Relaxed structures from a DFT study of these cases:
- the reaction O-H* + Hf(MeCp)2Me2 → O-Hf(MeCp)Me2* + MeCpH (Hf(MeCp)2Me2 = dimethylbis(methylcyclopentadienyl)hafnium) on amorphous SiO2 with 4.1 OH per nm²
- the reaction O-H* + Hf(MeCp)2Me2 → O-Hf(MeCp)2Me* + CH4 (Hf(MeCp)2Me2 = dimethylbis(methylcyclopentadienyl)hafnium) on amorphous SiO2 with 4.1 OH per nm²
- dimethylbis(methylcyclopentadienyl)hafnium adsorbed on amorphous SiO2 with 4.1 OH per nm²

They can include metastable forms and reference structures, such as a clean host or a free molecule. Learned potentials proposed many of the starting structures, and made any amorphous part.

A slab (C14H32HfO60Si29), relaxed in r2SCAN+rVV10 with the first 34 atoms held:
136
Lattice="12.0481 0 0 -0.1842 12.0409 0 0 0 32.5" pbc="T T F"
H 6.495 8.504 6
H 1.397 2.37 6.221
H 5.891 4.253 6.189
H 11.44 11.547 6.236
O 0.269 11.59 6.618
O 0.771 2.226 6.933
O 8.161 3.645 7.092
H 10.634 4.226 7.212
Si 6.606 3.958 7.436
Si 6.571 8.685 7.449
Si 0.771 0.764 7.654
O 7.192 10.182 7.744
H 2.94 4.14 7.884
Si 9.444 3.98 8.027
O 5.941 2.668 8.148
O 7.549 7.546 8.092
O 5.076 8.57 8.086
O 2.237 0.405 8.21
O 6.488 5.182 8.481
O 9.145 0.083 8.704
O 11.695 0.874 8.784
O 9.067 5.368 8.81
O 3.884 10.753 8.875
O 9.703 2.679 8.951
Si 7.654 6.183 8.968
Si 7.948 10.878 9
Si 3.326 0.06 9.346
Si 10.2 1.178 9.301
Si 4.285 9.267 9.312
O 8.806 9.659 9.647
O 2.968 8.441 9.835
O 6.863 11.426 10.101
O 5.329 9.28 10.562
O 2.308 11.819 10.685
Si 3.015 4.299 9.333
O 3.006 5.894 9.471
O 4.471 1.166 9.662
Si 5.367 2.517 9.67
O 4.385 3.75 9.987
O 1.809 3.602 10.165
O 7.311 6.422 10.532
Si 2.846 7.024 10.582
O 6.532 2.63 10.809
O 10.355 1.092 10.901
Si 9.202 9.468 11.212
O 1.407 6.795 11.299
O 10.694 9.984 11.481
O 11.731 3.277 11.551
O 4.13 7.035 11.587
Si 1.297 3.317 11.677
O 8.999 7.954 11.708
Si 7.115 11.484 11.705
O 9.053 3.174 11.783
Si 10.462 2.354 11.92
Si 4.96 8.408 11.914
O 7.967 0.859 12.023
Si 7.616 2.431 12.003
Si 7.649 7.083 11.96
Si 2.018 0.291 12.14
O 8.192 10.36 12.102
O 1.957 1.924 12.221
O 0.342 11.791 12.36
O 6.407 8.004 12.491
O 1.678 4.579 12.662
O 5.879 11.312 12.736
Si 1.162 6.128 12.764
Si 11.445 10.568 12.786
O 3.967 9.264 12.855
O 7.917 6.035 13.154
O 0.274 9.315 13.314
O 2.771 11.636 13.271
O 10.752 1.81 13.403
O 11.696 6.165 13.361
O 7.141 2.744 13.519
O 1.957 7.165 13.748
O 10.397 11.202 13.864
Si 3.374 10.29 13.959
Si 1.177 8.472 14.365
Si 5.969 11.261 14.386
Si 10.336 0.672 14.476
H 8.031 10.407 14.595
Si 8.234 6.45 14.708
O 9.673 7.228 14.694
O 8.77 0.894 14.777
Si 11.17 6.663 14.839
Si 7.432 1.825 14.855
H 3.174 3.764 14.877
O 2.285 9.516 14.889
O 7.127 10.227 14.877
O 4.577 10.683 14.945
O 6.266 0.711 14.96
H 7.01 8.297 15.142
O 7.085 7.356 15.364
O 0.122 7.823 15.417
O 8.407 5.093 15.591
C 2.871 3.086 15.662
H 3.588 6.883 15.77
O 11.142 0.845 15.853
H 0.022 1.111 15.87
H 0.697 3.517 15.882
H 9.315 4.979 15.928
O 11.126 5.399 15.865
H 7.635 3.674 16.047
H 5.362 4.794 16.091
H 4.757 2.005 16.162
O 7.366 2.739 16.163
C 1.564 2.948 16.182
C 3.704 2.154 16.334
H 11.691 5.442 16.659
H 4.572 7.977 16.731
C 3.815 7.189 16.793
C 5.098 4.963 17.125
C 1.604 1.95 17.19
H 1.278 5.923 17.161
H 2.918 7.627 17.235
C 2.925 1.438 17.268
C 4.33 6.048 17.604
H 3.14 11.407 17.569
H 0.78 1.65 17.823
Hf 3.039 3.879 18.012
C 3.393 0.307 18.122
H 0.35 4.703 18.121
C 1.275 5.29 18.057
H 6.068 3.251 18.167
C 5.47 4.146 18.225
H 4.437 0.434 18.415
H 1.292 5.968 18.914
H 2.791 0.212 19.025
C 4.216 5.888 19.009
C 4.932 4.733 19.393
H 3.669 6.545 19.669
H 1.699 2.396 20.029
C 2.639 2.957 20.014
H 3.424 2.276 20.358
H 5.026 4.35 20.396
H 2.563 3.749 20.767

A slab (C14H32HfO60Si29), relaxed in r2SCAN+rVV10 with the first 34 atoms held:
136
Lattice="12.0481 0 0 -0.1842 12.0409 0 0 0 32.5" pbc="T T F"
H 6.495 8.504 6
H 1.397 2.37 6.221
H 5.891 4.253 6.189
H 11.44 11.547 6.236
O 0.269 11.59 6.618
O 0.771 2.226 6.933
O 8.161 3.645 7.092
H 10.634 4.226 7.212
Si 6.606 3.958 7.436
Si 6.571 8.685 7.449
Si 0.771 0.764 7.654
O 7.192 10.182 7.744
H 2.94 4.14 7.884
Si 9.444 3.98 8.027
O 5.941 2.668 8.148
O 7.549 7.546 8.092
O 5.076 8.57 8.086
O 2.237 0.405 8.21
O 6.488 5.182 8.481
O 9.145 0.083 8.704
O 11.695 0.874 8.784
O 9.067 5.368 8.81
O 3.884 10.753 8.875
O 9.703 2.679 8.951
Si 7.654 6.183 8.968
Si 7.948 10.878 9
Si 3.326 0.06 9.346
Si 10.2 1.178 9.301
Si 4.285 9.267 9.312
O 8.806 9.659 9.647
O 2.968 8.441 9.835
O 6.863 11.426 10.101
O 5.329 9.28 10.562
O 2.308 11.819 10.685
Si 3.001 4.282 9.328
O 2.97 5.877 9.475
O 4.471 1.165 9.661
Si 5.361 2.518 9.667
O 4.377 3.749 9.987
O 1.795 3.539 10.121
O 7.322 6.416 10.538
Si 2.833 7.023 10.572
O 6.529 2.629 10.801
O 10.351 1.097 10.904
Si 9.196 9.472 11.216
O 1.38 6.832 11.273
O 10.683 9.989 11.509
O 11.732 3.275 11.564
O 4.123 7.022 11.571
Si 1.303 3.3 11.65
O 8.993 7.961 11.719
Si 7.107 11.492 11.704
O 9.043 3.182 11.779
Si 10.453 2.362 11.921
Si 4.952 8.394 11.905
O 7.957 0.867 12.04
Si 7.606 2.441 12.001
Si 7.649 7.08 11.969
Si 2.014 0.275 12.146
O 8.181 10.366 12.102
O 1.951 1.908 12.211
O 0.343 11.764 12.391
O 6.395 7.988 12.492
O 1.732 4.597 12.556
Si 1.182 6.124 12.725
O 5.865 11.318 12.724
O 3.957 9.251 12.839
Si 11.421 10.565 12.827
O 7.934 6.052 13.179
O 2.777 11.624 13.274
O 10.714 1.822 13.413
O 11.733 6.098 13.363
O 0.202 9.299 13.397
O 7.109 2.774 13.506
O 1.969 7.172 13.701
O 10.352 11.222 13.881
Si 3.373 10.266 13.956
Si 1.174 8.44 14.375
Si 5.956 11.275 14.375
Si 10.285 0.688 14.48
H 8.04 10.452 14.519
H 3.635 5.231 14.598
Si 8.257 6.467 14.732
O 9.735 7.157 14.75
O 8.734 0.979 14.816
H 2.648 3.067 14.782
O 6.209 0.736 14.937
Si 7.359 1.866 14.856
Si 11.221 6.562 14.855
O 2.284 9.49 14.881
O 7.155 10.286 14.864
O 4.587 10.651 14.931
H 5.18 4.515 15.075
H 7.092 8.379 15.149
H 1.476 4.285 15.154
H 4.951 6.263 15.154
H 1.052 2.56 15.279
C 4.457 5.3 15.31
O 7.158 7.438 15.374
O 0.183 7.711 15.44
C 1.835 3.301 15.479
O 8.346 5.113 15.638
H 3.479 0.902 15.699
O 11.203 0.755 15.808
O 11.109 5.289 15.865
H 7.536 3.72 16.035
H 9.246 4.951 15.971
H 11.885 4.759 16.089
O 7.251 2.788 16.159
H 11.173 1.542 16.358
C 3.986 5.194 16.723
H 2.041 6.282 16.716
C 3.327 1.001 16.762
H 1.199 0.407 17.02
C 2.8 5.75 17.271
C 2.124 0.75 17.46
H 5.308 1.721 17.465
Hf 2.588 3.241 17.601
C 4.289 1.447 17.691
H 5.628 4.065 17.694
C 4.682 4.578 17.788
H 11.889 2.707 18.18
H 0.065 4.465 18.259
C 0.531 3.502 18.494
C 2.782 5.503 18.661
C 2.335 1.016 18.834
C 3.67 1.474 18.97
C 3.941 4.764 18.985
H 2.004 5.801 19.347
H 0.341 0.866 19.623
H 0.554 3.449 19.589
C 1.375 0.748 19.945
H 4.145 1.751 19.9
H 4.226 4.423 19.969
H 1.311 11.761 20.298
H 1.545 1.41 20.795

A slab (C14H32HfO60Si29), relaxed in r2SCAN+rVV10 with the first 34 atoms held:
136
Lattice="12.0481 0 0 -0.1842 12.0409 0 0 0 32.5" pbc="T T F"
H 6.495 8.504 6
H 1.397 2.37 6.221
H 5.891 4.253 6.189
H 11.44 11.547 6.236
O 0.269 11.59 6.618
O 0.771 2.226 6.933
O 8.161 3.645 7.092
H 10.634 4.226 7.212
Si 6.606 3.958 7.436
Si 6.571 8.685 7.449
Si 0.771 0.764 7.654
O 7.192 10.182 7.744
H 2.94 4.14 7.884
Si 9.444 3.98 8.027
O 5.941 2.668 8.148
O 7.549 7.546 8.092
O 5.076 8.57 8.086
O 2.237 0.405 8.21
O 6.488 5.182 8.481
O 9.145 0.083 8.704
O 11.695 0.874 8.784
O 9.067 5.368 8.81
O 3.884 10.753 8.875
O 9.703 2.679 8.951
Si 7.654 6.183 8.968
Si 7.948 10.878 9
Si 3.326 0.06 9.346
Si 10.2 1.178 9.301
Si 4.285 9.267 9.312
O 8.806 9.659 9.647
O 2.968 8.441 9.835
O 6.863 11.426 10.101
O 5.329 9.28 10.562
O 2.308 11.819 10.685
Si 3.01 4.297 9.334
O 2.99 5.892 9.474
O 4.47 1.167 9.663
Si 5.365 2.519 9.67
O 4.385 3.753 9.984
O 1.81 3.587 10.165
O 7.309 6.423 10.531
Si 2.845 7.025 10.586
O 6.53 2.631 10.81
O 10.348 1.084 10.901
Si 9.204 9.468 11.212
O 1.412 6.802 11.315
O 10.697 9.978 11.487
O 11.732 3.259 11.554
O 4.136 7.032 11.581
Si 1.299 3.309 11.679
O 8.995 7.956 11.708
Si 7.116 11.488 11.703
O 9.053 3.174 11.777
Si 10.457 2.346 11.919
Si 4.958 8.406 11.912
O 7.961 0.864 12.032
Si 7.615 2.439 12.004
Si 7.644 7.087 11.957
Si 2.021 0.285 12.143
O 8.199 10.37 12.103
O 1.957 1.917 12.231
O 0.346 11.779 12.361
O 6.408 8.013 12.489
O 1.668 4.572 12.658
O 5.878 11.31 12.73
Si 1.17 6.123 12.777
Si 11.457 10.552 12.79
O 3.961 9.26 12.851
O 7.909 6.043 13.155
O 0.278 9.299 13.319
O 2.776 11.632 13.275
O 10.731 1.796 13.406
O 11.701 6.167 13.37
O 7.157 2.759 13.524
O 1.968 7.154 13.763
O 10.411 11.187 13.876
Si 3.373 10.28 13.963
Si 1.18 8.456 14.376
Si 5.97 11.265 14.379
Si 10.321 0.648 14.466
H 3.465 3.472 14.531
H 8.03 10.391 14.525
Si 8.21 6.483 14.703
O 9.656 7.248 14.691
O 8.764 0.898 14.794
Si 11.147 6.661 14.84
O 6.258 0.722 14.947
Si 7.424 1.836 14.856
H 4.045 5.09 14.931
O 2.286 9.507 14.893
O 7.141 10.247 14.87
O 4.587 10.671 14.938
H 5.151 3.728 14.952
H 6.994 8.347 15.126
C 4.129 4.031 15.201
O 7.064 7.404 15.344
H 3.9 1.222 15.45
O 0.116 7.807 15.422
O 8.344 5.144 15.623
O 11.22 0.761 15.81
H 3.954 7.066 15.83
H 9.262 5.018 15.935
O 11.002 5.417 15.872
H 7.613 3.692 16.03
O 7.42 2.741 16.176
H 1.113 3.852 16.173
H 11.811 5.047 16.286
H 1.422 1.491 16.422
C 3.638 1.349 16.485
H 10.925 1.378 16.482
H 1.569 5.51 16.711
H 6.133 5.52 16.838
C 3.783 7.279 16.886
C 2.335 1.506 16.999
C 1.485 4.46 17.007
H 2.724 7.503 17.031
H 4.341 8.189 17.122
Hf 3.579 3.686 17.346
H 5.62 1.373 17.501
C 4.545 1.43 17.568
C 5.407 5.394 17.625
C 4.221 6.152 17.76
H 0.813 4.375 17.865
C 2.417 1.674 18.405
C 3.787 1.619 18.75
C 5.478 4.467 18.691
H 0.394 2.235 18.859
H 6.268 3.749 18.854
C 3.552 5.68 18.915
H 2.605 6.048 19.28
C 1.268 1.806 19.351
C 4.323 4.647 19.495
H 0.977 0.827 19.742
H 4.186 1.711 19.749
H 1.516 2.439 20.205
H 4.078 4.102 20.394

A slab (C14H32HfO60Si29), relaxed in r2SCAN+rVV10 with the first 34 atoms held:
136
Lattice="12.0481 0 0 -0.1842 12.0409 0 0 0 32.5" pbc="T T F"
H 6.495 8.504 6
H 1.397 2.37 6.221
H 5.891 4.253 6.189
H 11.44 11.547 6.236
O 0.269 11.59 6.618
O 0.771 2.226 6.933
O 8.161 3.645 7.092
H 10.634 4.226 7.212
Si 6.606 3.958 7.436
Si 6.571 8.685 7.449
Si 0.771 0.764 7.654
O 7.192 10.182 7.744
H 2.94 4.14 7.884
Si 9.444 3.98 8.027
O 5.941 2.668 8.148
O 7.549 7.546 8.092
O 5.076 8.57 8.086
O 2.237 0.405 8.21
O 6.488 5.182 8.481
O 9.145 0.083 8.704
O 11.695 0.874 8.784
O 9.067 5.368 8.81
O 3.884 10.753 8.875
O 9.703 2.679 8.951
Si 7.654 6.183 8.968
Si 7.948 10.878 9
Si 3.326 0.06 9.346
Si 10.2 1.178 9.301
Si 4.285 9.267 9.312
O 8.806 9.659 9.647
O 2.968 8.441 9.835
O 6.863 11.426 10.101
O 5.329 9.28 10.562
O 2.308 11.819 10.685
Si 3.003 4.29 9.329
O 2.98 5.884 9.484
O 4.471 1.166 9.663
Si 5.364 2.52 9.672
O 4.374 3.748 9.986
O 1.791 3.565 10.132
O 7.321 6.414 10.538
Si 2.841 7.027 10.583
O 6.52 2.644 10.819
O 10.362 1.092 10.899
Si 9.195 9.469 11.215
O 1.397 6.825 11.301
O 10.692 9.97 11.484
O 11.725 3.274 11.571
O 4.126 7.037 11.586
Si 1.293 3.306 11.653
O 8.996 7.957 11.714
Si 7.115 11.497 11.707
O 9.05 3.186 11.773
Si 10.449 2.352 11.919
Si 4.96 8.406 11.914
O 7.982 0.871 11.985
Si 7.616 2.438 12.004
Si 7.651 7.08 11.968
Si 2.007 0.282 12.136
O 8.188 10.368 12.105
O 1.946 1.915 12.213
O 0.334 11.773 12.348
O 6.406 8.001 12.488
O 1.701 4.581 12.602
Si 1.18 6.12 12.75
Si 11.464 10.533 12.783
O 5.883 11.362 12.751
O 3.98 9.274 12.858
O 7.928 6.059 13.185
O 0.299 9.279 13.297
O 2.751 11.63 13.275
O 10.709 1.792 13.405
O 11.717 6.129 13.364
O 7.172 2.724 13.533
O 1.98 7.136 13.75
O 10.434 11.149 13.891
Si 3.368 10.288 13.961
Si 10.32 0.624 14.45
Si 1.194 8.439 14.362
Si 5.947 11.31 14.406
H 2.206 2.956 14.619
H 7.999 10.468 14.626
O 8.736 0.759 14.714
Si 8.215 6.504 14.738
O 9.688 7.224 14.741
Si 11.175 6.628 14.835
Si 7.471 1.801 14.864
O 2.292 9.492 14.889
O 7.096 10.259 14.89
O 4.552 10.724 14.948
O 6.242 0.755 15.004
H 0.504 2.965 15.052
H 7.011 8.395 15.122
H 4.545 2.951 15.235
C 1.502 3.271 15.386
H 1.571 4.363 15.427
H 3.919 4.591 15.398
O 7.088 7.456 15.357
O 0.135 7.785 15.408
O 11.229 0.939 15.746
O 8.321 5.184 15.684
H 11.732 4.66 15.812
C 4.548 3.836 15.882
H 5.561 4.248 15.887
O 11.073 5.361 15.859
H 7.708 3.669 16.019
H 9.237 5.005 15.96
H 3.052 0.893 16.106
O 7.683 2.701 16.159
H 11.273 0.342 16.494
C 1.832 2.654 16.7
C 2.567 1.459 16.889
H 4.771 6.269 17.233
H 5.465 0.991 17.708
C 1.442 3.118 17.978
Hf 3.932 3.307 17.982
H 0.862 4.008 18.178
C 4.62 5.723 18.151
C 2.609 1.171 18.27
H 6.502 2.218 18.436
C 5.499 1.784 18.464
H 6.642 4.891 18.553
H 2.451 6.001 18.565
H 3.115 0.335 18.725
C 3.399 5.566 18.842
C 5.609 5.001 18.853
C 1.922 2.2 18.95
H 5.373 1.301 19.439
H 1.775 2.27 20.017
C 5.022 4.418 20.003
C 3.648 4.757 19.984
H 6.596 3.129 20.685
H 2.924 4.474 20.733
C 5.734 3.667 21.078
H 5.077 2.944 21.565
H 6.092 4.358 21.846

A slab (C14H32HfO60Si29), relaxed in r2SCAN+rVV10 with the first 34 atoms held:
136
Lattice="12.0481 0 0 -0.1842 12.0409 0 0 0 32.5" pbc="T T F"
H 6.495 8.504 6
H 1.397 2.37 6.221
H 5.891 4.253 6.189
H 11.44 11.547 6.236
O 0.269 11.59 6.618
O 0.771 2.226 6.933
O 8.161 3.645 7.092
H 10.634 4.226 7.212
Si 6.606 3.958 7.436
Si 6.571 8.685 7.449
Si 0.771 0.764 7.654
O 7.192 10.182 7.744
H 2.94 4.14 7.884
Si 9.444 3.98 8.027
O 5.941 2.668 8.148
O 7.549 7.546 8.092
O 5.076 8.57 8.086
O 2.237 0.405 8.21
O 6.488 5.182 8.481
O 9.145 0.083 8.704
O 11.695 0.874 8.784
O 9.067 5.368 8.81
O 3.884 10.753 8.875
O 9.703 2.679 8.951
Si 7.654 6.183 8.968
Si 7.948 10.878 9
Si 3.326 0.06 9.346
Si 10.2 1.178 9.301
Si 4.285 9.267 9.312
O 8.806 9.659 9.647
O 2.968 8.441 9.835
O 6.863 11.426 10.101
O 5.329 9.28 10.562
O 2.308 11.819 10.685
Si 3.018 4.298 9.329
O 3.019 5.894 9.459
O 4.472 1.164 9.659
Si 5.366 2.514 9.671
O 4.385 3.747 9.99
O 1.804 3.604 10.149
O 7.32 6.412 10.537
Si 2.846 7.021 10.571
O 6.528 2.617 10.814
O 10.355 1.097 10.902
Si 9.198 9.467 11.214
O 1.397 6.784 11.269
O 11.724 3.292 11.538
O 10.686 9.984 11.499
O 4.126 7.031 11.582
Si 1.292 3.315 11.66
O 9 7.953 11.709
Si 7.113 11.491 11.704
O 9.044 3.183 11.77
Si 10.456 2.369 11.911
Si 4.96 8.401 11.91
O 7.978 0.859 12.038
Si 7.616 2.43 12.007
Si 7.654 7.079 11.965
Si 2.008 0.283 12.14
O 8.178 10.354 12.101
O 1.935 1.915 12.194
O 0.334 11.779 12.371
O 6.406 7.994 12.487
O 1.685 4.577 12.641
Si 1.169 6.126 12.74
O 5.872 11.338 12.731
Si 11.427 10.57 12.809
O 3.985 9.259 12.862
O 7.93 6.055 13.18
O 2.766 11.616 13.257
O 10.737 1.838 13.401
O 11.716 6.133 13.372
O 0.23 9.315 13.37
O 7.149 2.751 13.524
O 1.963 7.185 13.698
O 10.357 11.219 13.863
H 3.961 4.787 14.01
Si 3.378 10.284 13.959
H 5.002 6.147 14.435
Si 1.18 8.461 14.372
Si 5.971 11.282 14.379
Si 10.351 0.69 14.474
H 8.038 10.425 14.528
H 2.66 3.102 14.63
H 5.566 4.492 14.677
C 4.692 5.142 14.736
Si 8.234 6.498 14.729
O 9.703 7.217 14.729
O 8.805 0.976 14.846
Si 7.429 1.857 14.88
H 4.172 2.237 14.881
Si 11.189 6.622 14.851
O 2.295 9.501 14.887
O 7.145 10.258 14.853
O 4.58 10.703 14.94
O 6.284 0.722 14.977
H 7.054 8.396 15.139
H 2.649 1.461 15.292
C 3.182 2.42 15.308
O 7.118 7.453 15.362
O 0.166 7.756 15.431
O 11.337 0.74 15.747
O 8.34 5.159 15.654
H 2.013 5.738 15.775
O 11.04 5.37 15.879
H 7.595 3.732 16.024
H 9.253 5.007 15.961
C 4.134 5.193 16.117
H 11.517 1.576 16.193
O 7.332 2.797 16.17
H 11.758 4.819 16.217
H 0.693 3.294 16.304
C 2.812 5.551 16.475
H 4.467 0.438 16.815
C 4.851 5.019 17.327
C 0.854 3.204 17.393
Hf 3.134 3.218 17.394
H 5.894 4.749 17.401
C 4.147 0.959 17.702
H 0.401 2.266 17.727
H 2.04 0.282 17.939
H 0.335 4.015 17.911
C 2.726 5.652 17.883
H 5.931 2.177 18.225
C 2.868 0.879 18.297
C 4.916 1.882 18.446
C 3.989 5.323 18.413
H 1.846 5.917 18.449
C 2.84 1.727 19.433
C 4.107 2.35 19.516
H 4.256 5.316 19.458
H 0.749 1.701 19.93
H 4.409 3.048 20.282
C 1.714 1.89 20.4
H 1.693 2.893 20.828
H 1.818 1.183 21.227

A slab (C14H32HfO60Si29), relaxed in r2SCAN+rVV10 with the first 34 atoms held:
136
Lattice="12.0481 0 0 -0.1842 12.0409 0 0 0 32.5" pbc="T T F"
H 6.495 8.504 6
H 1.397 2.37 6.221
H 5.891 4.253 6.189
H 11.44 11.547 6.236
O 0.269 11.59 6.618
O 0.771 2.226 6.933
O 8.161 3.645 7.092
H 10.634 4.226 7.212
Si 6.606 3.958 7.436
Si 6.571 8.685 7.449
Si 0.771 0.764 7.654
O 7.192 10.182 7.744
H 2.94 4.14 7.884
Si 9.444 3.98 8.027
O 5.941 2.668 8.148
O 7.549 7.546 8.092
O 5.076 8.57 8.086
O 2.237 0.405 8.21
O 6.488 5.182 8.481
O 9.145 0.083 8.704
O 11.695 0.874 8.784
O 9.067 5.368 8.81
O 3.884 10.753 8.875
O 9.703 2.679 8.951
Si 7.654 6.183 8.968
Si 7.948 10.878 9
Si 3.326 0.06 9.346
Si 10.2 1.178 9.301
Si 4.285 9.267 9.312
O 8.806 9.659 9.647
O 2.968 8.441 9.835
O 6.863 11.426 10.101
O 5.329 9.28 10.562
O 2.308 11.819 10.685
Si 3.016 4.295 9.329
O 3.009 5.891 9.456
O 4.47 1.166 9.661
Si 5.366 2.516 9.67
O 4.385 3.749 9.987
O 1.809 3.592 10.157
O 7.321 6.417 10.536
Si 2.852 7.019 10.57
O 6.529 2.63 10.81
O 10.353 1.097 10.902
Si 9.199 9.473 11.214
O 1.409 6.783 11.279
O 11.729 3.282 11.545
O 10.689 9.985 11.495
O 4.136 7.025 11.574
Si 1.297 3.307 11.669
O 9.001 7.958 11.714
Si 7.109 11.489 11.706
O 9.043 3.182 11.782
Si 10.454 2.364 11.915
Si 4.96 8.4 11.91
O 7.964 0.865 12.028
Si 7.608 2.436 12.01
Si 7.655 7.084 11.963
Si 2.012 0.277 12.143
O 8.184 10.363 12.098
O 1.943 1.911 12.219
O 0.339 11.77 12.371
O 6.406 7.995 12.49
O 1.691 4.567 12.65
Si 1.182 6.118 12.744
O 5.869 11.324 12.732
O 3.962 9.253 12.844
Si 11.428 10.564 12.81
O 7.943 6.053 13.17
O 2.769 11.621 13.269
O 10.739 1.832 13.404
O 11.717 6.133 13.351
O 0.224 9.301 13.367
O 7.126 2.758 13.523
O 1.965 7.166 13.72
O 10.367 11.218 13.868
Si 3.372 10.274 13.956
Si 1.174 8.449 14.371
Si 5.959 11.274 14.385
Si 10.317 0.694 14.467
Si 8.238 6.471 14.724
H 8.052 10.503 14.658
O 8.749 0.927 14.777
Si 11.201 6.598 14.839
O 9.71 7.184 14.765
Si 7.394 1.844 14.867
O 2.283 9.496 14.883
O 7.141 10.259 14.86
O 4.579 10.666 14.934
O 6.234 0.724 14.966
H 7.055 8.374 15.104
O 7.125 7.437 15.353
O 0.156 7.746 15.431
O 8.327 5.134 15.65
O 11.249 0.935 15.764
O 11.102 5.309 15.836
H 11.807 4.66 15.883
H 9.234 4.951 15.95
H 7.554 3.691 16.067
O 7.352 2.742 16.187
H 11.055 0.331 16.496
H 9.596 10.004 16.687
H 8.934 11.634 17.004
H 6.396 8.981 17.275
H 9.164 7.571 17.408
C 9.437 10.771 17.451
H 5.904 10.636 17.664
H 6.554 6.807 17.811
H 10.422 11.078 17.826
H 9.45 1.588 18.101
C 6.267 9.695 18.092
C 9.091 7.77 18.467
H 6.902 0.813 18.7
H 5.46 9.309 18.724
C 6.771 6.688 18.872
H 11.048 8.731 18.92
H 10.765 1.011 19.143
C 9.742 1.391 19.134
H 6.953 5.625 19.057
Hf 8.187 10.033 19.18
C 7.969 7.479 19.276
C 10.084 8.389 19.265
H 5.887 6.976 19.441
C 7.413 0.332 19.522
H 9.747 2.351 19.657
C 8.792 0.457 19.805
H 5.606 11.225 20.521
C 6.643 11.518 20.485
C 8.257 7.974 20.574
C 9.572 8.512 20.572
C 8.882 11.673 20.925
H 7.602 7.899 21.43
H 10.081 8.945 21.419
C 7.663 11.085 21.358
H 9.847 11.558 21.397
H 7.542 10.424 22.201

A slab (H12O60Si29), relaxed in r2SCAN+rVV10 with the first 34 atoms held:
101
Lattice="12.0481 0 0 -0.1842 12.0409 0 0 0 32.5" pbc="T T F"
H 6.495 8.504 6
H 1.397 2.37 6.221
H 5.891 4.253 6.189
H 11.44 11.547 6.236
O 0.269 11.59 6.618
O 0.771 2.226 6.933
O 8.161 3.645 7.092
H 10.634 4.226 7.212
Si 6.606 3.958 7.436
Si 6.571 8.685 7.449
Si 0.771 0.764 7.654
O 7.192 10.182 7.744
H 2.94 4.14 7.884
Si 9.444 3.98 8.027
O 5.941 2.668 8.148
O 7.549 7.546 8.092
O 5.076 8.57 8.086
O 2.237 0.405 8.21
O 6.488 5.182 8.481
O 9.145 0.083 8.704
O 11.695 0.874 8.784
O 9.067 5.368 8.81
O 3.884 10.753 8.875
O 9.703 2.679 8.951
Si 7.654 6.183 8.968
Si 7.948 10.878 9
Si 3.326 0.06 9.346
Si 10.2 1.178 9.301
Si 4.285 9.267 9.312
O 8.806 9.659 9.647
O 2.968 8.441 9.835
O 6.863 11.426 10.101
O 5.329 9.28 10.562
O 2.308 11.819 10.685
Si 3.012 4.294 9.331
O 3.008 5.891 9.459
O 4.472 1.164 9.66
Si 5.366 2.516 9.669
O 4.382 3.746 9.988
O 1.804 3.596 10.161
O 7.321 6.419 10.536
Si 2.852 7.02 10.572
O 6.531 2.627 10.807
O 10.349 1.09 10.902
Si 9.2 9.472 11.213
O 1.41 6.786 11.283
O 10.69 9.987 11.491
O 11.73 3.266 11.564
O 4.137 7.027 11.575
Si 1.297 3.308 11.675
O 9 7.96 11.715
Si 7.109 11.489 11.705
O 9.046 3.175 11.785
Si 10.452 2.35 11.924
Si 4.96 8.401 11.91
O 7.96 0.863 12.038
Si 7.608 2.437 12.01
Si 7.654 7.084 11.964
Si 2.016 0.281 12.143
O 8.188 10.366 12.102
O 1.954 1.914 12.221
O 0.341 11.778 12.371
O 6.407 8 12.49
O 1.687 4.57 12.653
Si 1.18 6.121 12.749
O 5.868 11.315 12.727
O 3.964 9.256 12.846
Si 11.436 10.565 12.802
O 7.934 6.051 13.169
O 0.24 9.304 13.35
O 2.774 11.625 13.268
O 10.721 1.804 13.412
O 11.715 6.149 13.354
O 7.124 2.765 13.519
O 1.969 7.166 13.725
O 10.374 11.208 13.867
Si 3.375 10.278 13.956
Si 1.182 8.457 14.366
Si 5.956 11.278 14.379
Si 10.292 0.666 14.478
H 8.027 10.425 14.523
Si 8.234 6.467 14.724
O 9.703 7.184 14.746
O 8.74 0.942 14.812
Si 11.199 6.623 14.84
O 6.221 0.733 14.945
Si 7.377 1.855 14.869
O 2.288 9.501 14.883
O 7.139 10.268 14.866
O 4.581 10.668 14.937
H 7.033 8.35 15.134
O 7.113 7.411 15.365
O 0.158 7.769 15.427
O 8.345 5.116 15.628
O 11.203 0.755 15.811
O 11.13 5.347 15.86
H 9.237 4.956 15.97
H 7.532 3.707 16.055
O 7.325 2.76 16.181
H 11.942 4.984 16.218
H 10.877 1.274 16.547
